Relaxed structures: Cmc21 Mg2PN3(100) on I-42d AgAlTe2(110)

4 cells of Mg2PN3(100) on 2 of AgAlTe2(110), with [011] along [1-11]; the film is strained by +3.1% and −1.1% in the plane and −0.6% along its normal. The learned potential PET-MAD placed the film on the substrate, for up to three pairs of terminations. DFT then relaxed up to 6 Å on each side of the interface, with the rest of the substrate held and the rest of the film rigid, and the same atoms of each slab alone.

The interface (18 Ag, 18 Al, 64 Mg, 96 N, 32 P and 36 Te atoms), relaxed in r2SCAN+rVV10:
264
Lattice="7.5008 0 0 3.2092 14.3747 0 0 0 51.2" pbc="T T F"
Te 7.702 2.845 6.516
Te 5.556 10.032 6.516
Te 2.62 6.29 7.163
Te 7.975 13.478 7.163
Ag 7.16 0.499 7.784
Al 2.142 3.804 7.778
Ag 5.014 7.686 7.784
Al 7.497 10.992 7.778
Ag 6.844 3.458 9.065
Ag 4.699 10.646 9.065
Al 3.734 0.082 9.341
Te 3.977 2.705 9.253
Al 9.089 7.269 9.341
Te 9.332 9.892 9.253
Te 6.652 6.293 9.488
Te 4.506 13.481 9.488
Te 2.865 6.362 11.477
Te 8.22 13.549 11.477
Al 0 0 11.568
Ag 2.677 3.594 11.568
Al 5.355 7.187 11.568
Ag 8.033 10.781 11.568
Te 7.579 2.622 11.659
Te 5.434 9.81 11.659
Te 6.507 6.216 13.717
Te 4.361 13.403 13.717
Ag 3.75 0 13.808
Al 6.428 3.594 13.808
Ag 1.605 7.187 13.808
Al 4.282 10.781 13.808
Te 3.938 2.768 13.899
Te 9.293 9.956 13.899
Ag 0 0 16.049
Te 7.688 2.768 15.958
Al 2.677 3.594 16.049
Ag 5.355 7.187 16.049
Te 5.542 9.956 15.958
Al 8.033 10.781 16.049
Te 2.756 6.216 16.14
Te 8.111 13.403 16.14
Te 3.829 2.622 18.199
Te 9.184 9.81 18.199
Al 3.75 0 18.29
Ag 6.428 3.594 18.29
Al 1.605 7.187 18.29
Ag 4.282 10.781 18.29
Te 6.615 6.362 18.381
Te 4.469 13.549 18.381
Te 2.91 6.257 20.382
Te 8.206 13.476 20.401
Al 7.452 0.019 20.485
Al 5.345 7.231 20.483
Te 7.639 2.644 20.566
Te 5.472 9.853 20.595
Ag 2.867 3.351 20.822
Ag 8.197 10.541 20.807
Ag 3.559 0.727 22.096
Ag 9.22 7.745 22.319
Te 6.744 6.33 22.518
Te 4.448 13.53 22.592
Al 6.624 3.716 22.745
Al 4.408 10.909 22.77
Te 9.45 10.279 23.331
Te 4.168 3.109 23.356
Ag 4.771 7.08 24.166
Ag 6.951 0.098 24.492
Te 0.698 2.62 24.483
Te 5.918 9.73 24.549
Te 7.614 13.652 24.529
Te 2.27 6.664 24.908
Al 2.645 4.226 25.403
Al 7.811 11.298 25.43
N 2.677 3.919 27.227
Mg 8.064 6.018 27.168
Mg 5.122 6.667 27.212
Mg 5.216 9.578 27.225
Mg 2.423 9.902 27.241
N 8.284 11.383 27.224
Mg 6.711 13.803 27.172
Mg 3.834 2.104 27.285
Mg 0.716 2.8 27.263
Mg 9.81 13.027 27.252
N 6.892 7.65 27.419
N 3.917 11.291 27.394
N 5.351 0.39 27.538
N 2.132 0.936 27.468
N 6.856 4.403 27.467
N 3.745 8.204 27.505
P 2.985 4.781 28.648
N 2.123 6.226 28.625
N 6.156 12.415 28.644
P 5.928 4.175 28.745
N 4.59 5.258 28.674
P 7.414 11.299 28.682
P 4.472 11.983 28.73
P 1.312 0.587 28.808
P 5.867 1.186 28.848
N 5.107 2.694 28.81
P 2.876 7.753 28.777
P 7.396 8.362 28.758
N 9.039 8.79 28.797
N 6.614 9.864 28.781
N 3.72 13.481 28.802
N 7.493 1.635 28.851
N 2.485 3.998 29.981
N 8.333 11.632 29.978
N 6.981 7.623 30.144
N 4.104 11.2 30.115
N 5.409 0.449 30.217
N 2.173 0.803 30.167
N 6.682 4.464 30.166
N 3.692 7.939 30.167
Mg 3.692 2.233 30.341
Mg 8.229 5.875 30.293
Mg 5.264 6.435 30.338
Mg 5.242 9.402 30.35
Mg 2.318 10.061 30.325
Mg 6.87 13.654 30.309
Mg 0.687 2.918 30.355
Mg 9.829 13.082 30.35
Mg 1.39 0.459 32.023
Mg 5.934 4.063 32.03
Mg 2.982 4.665 31.973
Mg 2.982 7.633 32.045
Mg 7.528 8.268 32.018
Mg 7.552 11.245 31.978
Mg 4.591 11.861 32.011
Mg 5.933 1.1 32.056
N 7.685 2.224 32.232
N 4.428 2.61 32.237
N 4.737 5.817 32.232
N 1.48 6.204 32.237
N 9.29 9.411 32.232
N 6.033 9.797 32.237
N 6.342 13.005 32.232
N 3.084 13.391 32.237
N 2.77 0.876 33.589
P 3.566 2.355 33.587
P 8.13 2.989 33.587
N 2.263 3.435 33.588
N 7.322 4.47 33.589
P 8.119 5.949 33.587
P 5.182 6.583 33.587
N 6.816 7.029 33.588
N 4.374 8.063 33.589
P 5.17 9.542 33.587
P 9.735 10.176 33.587
N 3.868 10.623 33.588
N 8.927 11.657 33.589
P 9.723 13.136 33.587
P 6.787 13.77 33.587
N 8.421 14.216 33.588
N 7.683 2.225 34.942
N 4.43 2.609 34.937
N 4.735 5.819 34.942
N 1.482 6.202 34.937
N 9.288 9.412 34.942
N 6.035 9.796 34.937
N 6.34 13.006 34.942
N 3.087 13.39 34.937
Mg 1.387 0.465 35.161
Mg 5.924 1.088 35.16
Mg 5.94 4.059 35.161
Mg 2.976 4.681 35.16
Mg 2.992 7.652 35.161
Mg 7.529 8.275 35.16
Mg 7.545 11.246 35.161
Mg 4.581 11.869 35.16
Mg 3.666 2.26 36.832
Mg 0.699 2.885 36.834
Mg 8.218 5.854 36.832
Mg 5.252 6.479 36.834
Mg 5.27 9.448 36.832
Mg 2.304 10.072 36.834
Mg 9.823 13.041 36.832
Mg 6.857 13.666 36.834
N 5.409 0.427 37.051
N 2.152 0.813 37.056
N 2.461 4.02 37.051
N 6.704 4.407 37.056
N 7.014 7.614 37.051
N 3.756 8.001 37.056
N 4.066 11.208 37.051
N 8.309 11.594 37.056
P 1.289 0.558 38.407
P 5.854 1.192 38.406
N 7.488 1.638 38.407
N 5.046 2.673 38.408
P 5.842 4.152 38.407
P 2.906 4.786 38.406
N 4.54 5.232 38.407
N 2.098 6.267 38.408
P 2.894 7.745 38.407
P 7.458 8.38 38.406
N 9.092 8.826 38.407
N 6.651 9.86 38.408
P 7.447 11.339 38.407
P 4.51 11.973 38.406
N 6.144 12.419 38.407
N 3.703 13.454 38.408
N 5.407 0.428 39.761
N 2.154 0.812 39.756
N 2.458 4.022 39.761
N 6.707 4.405 39.756
N 7.011 7.615 39.761
N 3.758 7.999 39.756
N 4.063 11.209 39.761
N 8.311 11.593 39.756
Mg 3.664 2.262 39.98
Mg 0.7 2.885 39.979
Mg 8.217 5.856 39.98
Mg 5.253 6.478 39.979
Mg 5.268 9.449 39.98
Mg 2.304 10.072 39.979
Mg 9.821 13.043 39.98
Mg 6.857 13.666 39.979
Mg 1.396 0.467 41.648
Mg 5.929 1.081 41.646
Mg 5.949 4.06 41.648
Mg 2.981 4.675 41.646
Mg 3.001 7.654 41.648
Mg 7.534 8.268 41.646
Mg 7.554 11.248 41.648
Mg 4.585 11.862 41.646
N 7.688 2.227 41.87
N 4.421 2.625 41.869
N 4.74 5.82 41.87
N 1.473 6.218 41.869
N 9.293 9.414 41.87
N 6.026 9.812 41.869
N 6.345 13.008 41.87
N 3.077 13.406 41.869
N 2.782 0.885 43.231
N 2.261 3.438 43.233
N 7.335 4.479 43.231
N 6.814 7.032 43.233
N 4.387 8.072 43.231
N 3.866 10.626 43.233
N 8.94 11.666 43.231
N 8.419 14.219 43.233
P 3.586 2.371 43.252
P 8.12 2.981 43.253
P 8.139 5.965 43.252
P 5.172 6.575 43.253
P 5.19 9.558 43.252
P 9.725 10.168 43.253
P 9.743 13.152 43.252
P 6.777 13.762 43.253
N 7.655 2.225 44.606
N 4.437 2.652 44.601
N 4.707 5.819 44.606
N 1.488 6.246 44.601
N 9.26 9.413 44.606
N 6.041 9.839 44.601
N 6.312 13.007 44.606
N 3.093 13.433 44.601
Mg 1.346 0.496 44.7
Mg 5.919 1.13 44.706
Mg 5.899 4.09 44.7
Mg 2.971 4.724 44.706
Mg 2.951 7.683 44.7
Mg 7.524 8.317 44.706
Mg 7.504 11.277 44.7
Mg 4.576 11.911 44.706

The strained slab of Cmc21 Mg2PN3(100) alone (64 Mg, 96 N and 32 P atoms), relaxed in r2SCAN+rVV10:
192
Lattice="7.5008 0 0 3.2092 14.3747 0 0 0 30.72" pbc="T T F"
N 5.382 0.433 6.737
N 2.154 0.852 6.746
Mg 3.619 2.289 6.659
Mg 0.694 2.929 6.654
N 2.434 4.027 6.737
N 6.706 4.446 6.746
Mg 8.171 5.883 6.659
Mg 5.247 6.522 6.654
N 6.986 7.621 6.737
N 3.758 8.039 6.746
Mg 5.223 9.477 6.659
Mg 2.299 10.116 6.654
N 4.038 11.215 6.737
N 8.311 11.633 6.746
Mg 9.776 13.07 6.659
Mg 6.852 13.71 6.654
P 1.302 0.57 8.099
P 5.846 1.188 8.096
N 7.486 1.642 8.119
N 5.054 2.68 8.12
P 5.855 4.164 8.099
P 2.898 4.782 8.096
N 4.537 5.236 8.119
N 2.106 6.273 8.12
P 2.907 7.757 8.099
P 7.45 8.376 8.096
N 9.09 8.829 8.119
N 6.659 9.867 8.12
P 7.459 11.351 8.099
P 4.502 11.97 8.096
N 6.142 12.423 8.119
N 3.711 13.461 8.12
N 5.41 0.431 9.473
N 2.141 0.826 9.476
N 2.462 4.025 9.473
N 6.694 4.42 9.476
N 7.015 7.618 9.473
N 3.745 8.014 9.476
N 4.067 11.212 9.473
N 8.298 11.607 9.476
Mg 3.671 2.261 9.709
Mg 0.702 2.876 9.709
Mg 8.224 5.855 9.709
Mg 5.255 6.47 9.709
Mg 5.276 9.448 9.709
Mg 2.307 10.063 9.709
Mg 9.828 13.042 9.709
Mg 6.859 13.657 9.709
Mg 1.387 0.463 11.376
Mg 5.927 1.083 11.374
Mg 5.94 4.056 11.376
Mg 2.979 4.677 11.374
Mg 2.992 7.65 11.376
Mg 7.531 8.27 11.374
Mg 7.544 11.244 11.376
Mg 4.583 11.864 11.374
N 7.683 2.226 11.597
N 4.426 2.612 11.601
N 4.735 5.819 11.597
N 1.478 6.206 11.601
N 9.288 9.413 11.597
N 6.03 9.8 11.601
N 6.34 13.007 11.597
N 3.082 13.393 11.601
N 2.768 0.878 12.953
P 3.564 2.357 12.952
P 8.128 2.991 12.952
N 2.261 3.438 12.952
N 7.32 4.472 12.953
P 8.116 5.951 12.952
P 5.18 6.585 12.952
N 6.814 7.031 12.952
N 4.372 8.066 12.953
P 5.168 9.545 12.952
P 9.733 10.179 12.952
N 3.866 10.625 12.952
N 8.925 11.659 12.953
P 9.721 13.138 12.952
P 6.785 13.772 12.952
N 8.418 14.219 12.952
N 7.681 2.227 14.306
N 4.428 2.611 14.301
N 4.733 5.821 14.306
N 1.48 6.205 14.301
N 9.285 9.414 14.306
N 6.033 9.798 14.301
N 6.337 13.008 14.306
N 3.084 13.392 14.301
Mg 1.385 0.467 14.525
Mg 5.922 1.09 14.524
Mg 5.938 4.061 14.525
Mg 2.974 4.684 14.524
Mg 2.99 7.655 14.525
Mg 7.527 8.277 14.524
Mg 7.543 11.248 14.525
Mg 4.579 11.871 14.524
Mg 3.663 2.263 16.197
Mg 0.697 2.887 16.198
Mg 8.216 5.856 16.197
Mg 5.25 6.481 16.198
Mg 5.268 9.45 16.197
Mg 2.302 10.075 16.198
Mg 9.821 13.044 16.197
Mg 6.854 13.668 16.198
N 5.407 0.429 16.416
N 2.149 0.815 16.42
N 2.459 4.023 16.416
N 6.702 4.409 16.42
N 7.011 7.616 16.416
N 3.754 8.003 16.42
N 4.063 11.21 16.416
N 8.307 11.597 16.42
P 1.287 0.56 17.771
P 5.852 1.194 17.771
N 7.486 1.641 17.771
N 5.044 2.675 17.772
P 5.84 4.154 17.771
P 2.904 4.788 17.771
N 4.538 5.234 17.771
N 2.096 6.269 17.772
P 2.892 7.748 17.771
P 7.456 8.382 17.771
N 9.09 8.828 17.771
N 6.648 9.863 17.772
P 7.445 11.341 17.771
P 4.508 11.976 17.771
N 6.142 12.422 17.771
N 3.7 13.456 17.772
N 5.404 0.43 19.125
N 2.152 0.814 19.12
N 2.456 4.024 19.125
N 6.704 4.408 19.12
N 7.009 7.618 19.125
N 3.756 8.002 19.12
N 4.061 11.211 19.125
N 8.309 11.595 19.12
Mg 3.662 2.264 19.344
Mg 0.698 2.887 19.343
Mg 8.214 5.858 19.344
Mg 5.25 6.481 19.343
Mg 5.266 9.452 19.344
Mg 2.302 10.074 19.343
Mg 9.819 13.045 19.344
Mg 6.855 13.668 19.343
Mg 1.394 0.469 21.012
Mg 5.927 1.083 21.011
Mg 5.947 4.063 21.012
Mg 2.978 4.677 21.011
Mg 2.999 7.656 21.012
Mg 7.531 8.271 21.011
Mg 7.551 11.25 21.012
Mg 4.583 11.864 21.011
N 7.686 2.229 21.234
N 4.419 2.627 21.234
N 4.738 5.822 21.234
N 1.47 6.221 21.234
N 9.29 9.416 21.234
N 6.023 9.814 21.234
N 6.342 13.01 21.234
N 3.075 13.408 21.234
N 2.78 0.887 22.596
P 3.584 2.373 22.616
P 8.118 2.983 22.617
N 2.259 3.441 22.597
N 7.333 4.481 22.596
P 8.136 5.967 22.616
P 5.17 6.577 22.617
N 6.812 7.034 22.597
N 4.385 8.075 22.596
P 5.188 9.561 22.616
P 9.723 10.171 22.617
N 3.864 10.628 22.597
N 8.937 11.668 22.596
P 9.741 13.154 22.616
P 6.775 13.764 22.617
N 8.417 14.222 22.597
N 7.653 2.228 23.97
N 4.434 2.654 23.965
N 4.705 5.821 23.97
N 1.486 6.248 23.965
N 9.258 9.415 23.97
N 6.039 9.842 23.965
N 6.309 13.009 23.97
N 3.091 13.435 23.965
Mg 1.344 0.498 24.065
Mg 5.917 1.132 24.07
Mg 5.897 4.092 24.065
Mg 2.969 4.726 24.07
Mg 2.949 7.685 24.065
Mg 7.522 8.32 24.07
Mg 7.502 11.279 24.065
Mg 4.574 11.913 24.07
